Relaxed surfaces of Pt2NiCu (P4/mmm)

Miller indices refer to the conventional cell with roughly a = 3.9 Å, c = 3.6 Å. A slab's termination, or an adsorbate's site, needn't be the most stable one. Unless it was free, the lattice is the bulk crystal's, which may come from another functional.

A (111) slab (4 Cu, 4 Ni and 8 Pt atoms, net moment 4 μB), relaxed in RPBE:
16
Lattice="5.3567 0 0 2.5191 4.7275 0 0 0 20.8349" pbc="T T F"
Cu 1.474 0.885 7.082
Pt 4.132 0.878 7.126
Pt 2.718 3.234 7.126
Ni 5.417 3.252 7.192
Ni 2.859 1.716 9.312
Pt 5.541 1.711 9.335
Pt 4.115 4.085 9.335
Cu 6.797 4.08 9.312
Ni 0.297 0.179 11.523
Pt 2.972 0.184 11.5
Pt 1.56 2.537 11.5
Cu 4.235 2.542 11.522
Ni 5.615 3.37 13.643
Pt 4.381 1.017 13.709
Pt 2.958 3.388 13.709
Cu 1.683 1.01 13.753

A (111) slab with H added as an adsorbate (4 Cu, 1 H, 4 Ni and 8 Pt atoms, net moment 4.6 μB), relaxed in RPBE with the first 8 atoms held:
17
Lattice="5.3567 0 0 2.5191 4.7275 0 0 0 20.8349" pbc="T T F"
Cu 1.474 0.885 5.832
Pt 4.132 0.878 5.876
Pt 2.718 3.234 5.876
Ni 5.417 3.252 5.942
Ni 2.859 1.716 8.062
Pt 5.541 1.711 8.085
Pt 4.115 4.085 8.085
Cu 6.797 4.08 8.062
Pt 2.977 0.187 10.243
Pt 1.564 2.539 10.243
Ni 0.297 0.178 10.269
Cu 4.244 2.548 10.282
Ni 5.61 3.368 12.404
Cu 1.678 1.007 12.479
Pt 4.375 1.059 12.484
Pt 2.992 3.363 12.484
H 6.984 4.192 13.323

A (111) slab with H added as an adsorbate (4 Cu, 1 H, 4 Ni and 8 Pt atoms, net moment 4.8 μB), relaxed in RPBE with the first 8 atoms held:
17
Lattice="5.3567 0 0 2.5191 4.7275 0 0 0 20.8349" pbc="T T F"
Cu 1.474 0.885 5.832
Pt 4.132 0.878 5.876
Pt 2.718 3.234 5.876
Ni 5.417 3.252 5.942
Ni 2.859 1.716 8.062
Pt 5.541 1.711 8.085
Pt 4.115 4.085 8.085
Cu 6.797 4.08 8.062
Pt 2.983 0.187 10.248
Pt 1.568 2.545 10.248
Ni 0.307 0.184 10.258
Cu 4.244 2.547 10.289
Ni 5.669 3.403 12.418
Cu 1.725 1.035 12.485
Pt 4.428 1.004 12.491
Pt 2.968 3.436 12.491
H 4.301 2.582 13.354

A (111) slab with H added as an adsorbate (4 Cu, 1 H, 4 Ni and 8 Pt atoms, net moment 4.8 μB), relaxed in RPBE with the first 8 atoms held:
17
Lattice="5.3567 0 0 2.5191 4.7275 0 0 0 20.8349" pbc="T T F"
Cu 1.474 0.885 5.832
Pt 4.132 0.878 5.876
Pt 2.718 3.234 5.876
Ni 5.417 3.252 5.942
Ni 2.859 1.716 8.062
Pt 5.541 1.711 8.085
Pt 4.115 4.085 8.085
Cu 6.797 4.08 8.062
Pt 1.586 2.545 10.238
Ni 0.309 0.19 10.257
Pt 2.977 0.18 10.281
Cu 4.269 2.529 10.274
Pt 3.013 3.413 12.415
Ni 5.684 3.4 12.432
Cu 1.746 1.034 12.525
Pt 4.422 1.028 12.499
H 5.63 1.899 13.383
